Relaxed crystal structures

Ta5Rh (Cmmm), relaxed in r2SCAN:
{"group": "Cmmm", "cell": {"a": 14.068, "b": 14.24, "c": 5.233}, "sites": [["Rh", "2a", 0, 0, 0], ["Ta", "2c", 0.5, 0, 0.5], ["Ta", "4g", 0.4007, 0, 0], ["Ta", "4j", 0, 0.1038, 0.5], ["Ta", "8p", 0.3, 0.1675, 0], ["Ta", "8q", 0.33, 0.2973, 0.5], ["Ta", "8p", 0.4029, 0.3404, 0], ["Rh", "8q", 0.1597, 0.4038, 0.5], ["Ta", "8o", 0.1909, 0, 0.2524], ["Ta", "8n", 0, 0.3148, 0.2477]]}
